Relaxed structures: Pa-3 PtAs2(100) on Fdd2 Ba3P4(110)

2 cells of PtAs2(100) on 1 of Ba3P4(110), with [010] along [001]; the film is strained by +3.1% and −2.1% in the plane and +0.1% along its normal. The learned potential PET-MAD placed the film on the substrate, for up to three pairs of terminations. DFT then relaxed up to 6 Å on each side of the interface, with the rest of the substrate held and the rest of the film rigid, and the same atoms of each slab alone.

The interface (64 As, 24 Ba, 32 P and 32 Pt atoms), relaxed in r2SCAN+rVV10:
152
Lattice="6.1838 0 0 0 11.7431 0 0 0 60.48" pbc="T T F"
P 0.297 8.518 7.29
Ba 1.533 5.775 8.014
Ba 0.134 11.534 8.002
P 6.12 2.965 8.915
P 4.807 4.76 8.971
P 1.632 8.858 8.986
Ba 4.671 8.109 9.814
Ba 3.097 2.466 10.165
P 6.155 1.508 10.712
P 4.7 11.541 10.652
P 1.533 7.465 10.837
Ba 1.596 10.559 11.792
Ba 0.042 4.645 11.886
P 0.13 7.81 12.539
P 3.222 3.838 13.006
Ba 3.145 7.019 13.645
Ba 4.691 1.049 13.765
P 4.6 4.169 14.716
P 1.676 0.127 14.764
P 3.054 10.128 14.788
Ba 1.549 3.485 15.647
Ba 0.003 9.356 15.647
P 1.676 6.842 16.529
P 3.054 8.584 16.506
P 4.6 2.8 16.577
Ba 4.691 5.92 17.529
Ba 3.145 11.694 17.649
P 3.222 3.132 18.288
P 0.13 10.903 18.755
Ba 0.053 2.341 19.394
Ba 1.599 8.114 19.514
P 6.146 5.45 20.537
P 4.768 7.192 20.513
P 1.508 11.234 20.466
Ba 3.095 4.678 21.396
Ba 4.641 10.55 21.396
P 4.768 2.164 22.278
P 6.146 3.906 22.255
P 1.508 9.865 22.326
Ba 1.599 1.242 23.278
Ba 0.053 7.016 23.398
P 0.13 10.197 24.037
P 3.197 6.268 24.612
Ba 4.731 3.488 25.135
Ba 3.144 9.437 25.145
P 3.056 0.823 26.139
P 4.66 6.685 26.231
P 1.748 2.599 26.262
Ba 0.104 0.168 27.276
P 4.982 5.01 27.713
Ba 1.819 5.827 27.701
P 3.205 11.161 27.895
P 1.787 9.511 28.44
Ba 3.679 2.388 29.014
Ba 4.754 8.647 28.957
P 4.348 5.58 29.7
As 0.004 0.879 30.792
As 1.477 3.833 30.871
As 0.088 6.716 30.932
As 1.522 9.613 30.885
Pt 5.348 4.537 31.646
Pt 5.443 10.41 31.596
Pt 2.231 1.595 31.673
Pt 2.358 7.424 31.676
As 3.087 11.095 32.078
As 4.656 2.218 32.228
As 4.7 8.128 32.234
As 2.968 5.152 32.322
As 1.513 2.312 33.934
As 6.096 5.2 33.924
As 1.542 8.158 33.912
As 6.152 11.111 33.899
Pt 5.37 1.624 34.6
Pt 2.269 4.561 34.619
Pt 5.382 7.49 34.582
Pt 2.287 10.425 34.551
As 3.009 0.949 35.267
As 4.619 3.881 35.3
As 3.02 6.835 35.285
As 4.657 9.775 35.256
As 6.104 0.971 36.877
As 1.539 3.903 36.877
As 6.104 6.843 36.877
As 1.539 9.775 36.877
Pt 2.277 1.621 37.578
Pt 5.367 4.559 37.579
Pt 2.277 7.493 37.578
Pt 5.367 10.431 37.579
As 4.63 2.275 38.278
As 3.009 5.209 38.277
As 4.63 8.147 38.278
As 3.009 11.081 38.277
As 1.539 2.275 39.876
As 6.102 5.209 39.878
As 1.539 8.146 39.876
As 6.102 11.081 39.878
Pt 5.367 1.621 40.576
Pt 2.276 4.557 40.577
Pt 5.367 7.493 40.576
Pt 2.276 10.429 40.577
As 3.012 0.97 41.277
As 4.632 3.905 41.28
As 3.012 6.842 41.277
As 4.632 9.776 41.28
As 6.104 0.971 42.876
As 1.539 3.903 42.876
As 6.104 6.843 42.876
As 1.539 9.775 42.876
Pt 2.277 1.621 43.576
Pt 5.367 4.559 43.578
Pt 2.277 7.493 43.576
Pt 5.367 10.431 43.578
As 4.63 2.275 44.277
As 3.009 5.209 44.276
As 4.63 8.147 44.277
As 3.009 11.081 44.276
As 1.539 2.275 45.874
As 6.102 5.209 45.877
As 1.539 8.146 45.874
As 6.102 11.081 45.877
Pt 5.367 1.621 46.575
Pt 2.276 4.557 46.575
Pt 5.367 7.493 46.575
Pt 2.276 10.429 46.575
As 3.012 0.97 47.276
As 4.632 3.905 47.278
As 3.012 6.842 47.276
As 4.632 9.776 47.278
As 6.121 0.956 48.876
As 1.522 3.891 48.876
As 6.121 6.828 48.876
As 1.522 9.763 48.876
Pt 2.267 1.638 49.572
Pt 5.377 4.574 49.574
Pt 2.267 7.51 49.572
Pt 5.377 10.446 49.574
As 4.624 2.3 50.215
As 3.016 5.235 50.214
As 4.624 8.172 50.215
As 3.016 11.107 50.214
As 1.53 2.268 51.975
As 6.113 5.205 51.978
As 1.53 8.139 51.975
As 6.113 11.076 51.978
Pt 5.301 1.62 52.425
Pt 2.345 4.553 52.427
Pt 5.301 7.492 52.425
Pt 2.345 10.425 52.427
As 3.099 0.864 53.205
As 4.548 3.8 53.208
As 3.099 6.735 53.205
As 4.548 9.672 53.208

The strained slab of Pa-3 PtAs2(100) alone (64 As and 32 Pt atoms), relaxed in r2SCAN+rVV10:
96
Lattice="6.1838 0 0 0 11.7431 0 0 0 35.84" pbc="T T F"
As 0.015 0.657 6.807
As 1.464 3.593 6.806
As 0.015 6.529 6.807
As 1.464 9.465 6.806
Pt 2.234 1.435 7.609
Pt 5.429 4.371 7.61
Pt 2.234 7.306 7.609
Pt 5.429 10.242 7.61
As 4.644 2.092 8.036
As 3.019 5.027 8.036
As 4.644 7.963 8.036
As 3.019 10.899 8.036
As 1.536 2.288 9.75
As 6.127 5.224 9.751
As 1.536 8.16 9.75
As 6.127 11.096 9.751
Pt 5.361 1.601 10.417
Pt 2.302 4.536 10.417
Pt 5.361 7.473 10.417
Pt 2.302 10.408 10.417
As 3.026 0.935 11.11
As 4.637 3.872 11.111
As 3.027 6.807 11.11
As 4.637 9.743 11.111
As 6.114 0.942 12.719
As 1.549 3.874 12.719
As 6.114 6.813 12.719
As 1.549 9.745 12.719
Pt 2.287 1.592 13.419
Pt 5.377 4.53 13.421
Pt 2.287 7.463 13.419
Pt 5.377 10.401 13.421
As 4.64 2.246 14.12
As 3.019 5.18 14.119
As 4.64 8.117 14.12
As 3.019 11.051 14.119
As 1.549 2.245 15.717
As 6.112 5.18 15.72
As 1.549 8.117 15.717
As 6.112 11.051 15.72
Pt 5.377 1.592 16.418
Pt 2.285 4.528 16.418
Pt 5.377 7.463 16.418
Pt 2.285 10.399 16.418
As 3.022 0.941 17.119
As 4.641 3.875 17.121
As 3.022 6.812 17.119
As 4.641 9.747 17.121
As 6.114 0.942 18.718
As 1.549 3.874 18.718
As 6.114 6.813 18.718
As 1.549 9.745 18.718
Pt 2.287 1.592 19.418
Pt 5.377 4.53 19.42
Pt 2.287 7.463 19.418
Pt 5.377 10.401 19.42
As 4.64 2.246 20.119
As 3.019 5.18 20.117
As 4.64 8.117 20.119
As 3.019 11.051 20.117
As 1.549 2.245 21.716
As 6.112 5.18 21.718
As 1.549 8.117 21.716
As 6.112 11.051 21.718
Pt 5.377 1.592 22.417
Pt 2.285 4.528 22.417
Pt 5.377 7.463 22.417
Pt 2.285 10.399 22.417
As 3.022 0.941 23.118
As 4.641 3.875 23.12
As 3.022 6.812 23.118
As 4.641 9.747 23.12
As 6.131 0.927 24.718
As 1.532 3.862 24.717
As 6.131 6.798 24.718
As 1.532 9.733 24.717
Pt 2.277 1.609 25.413
Pt 5.387 4.545 25.416
Pt 2.277 7.481 25.413
Pt 5.387 10.416 25.416
As 4.634 2.271 26.056
As 3.026 5.206 26.055
As 4.634 8.143 26.056
As 3.026 11.077 26.055
As 1.54 2.239 27.817
As 6.123 5.176 27.82
As 1.54 8.11 27.817
As 6.123 11.047 27.82
Pt 5.311 1.591 28.266
Pt 2.355 4.524 28.269
Pt 5.311 7.463 28.266
Pt 2.355 10.396 28.269
As 3.109 0.834 29.046
As 4.558 3.771 29.05
As 3.109 6.706 29.046
As 4.558 9.642 29.05
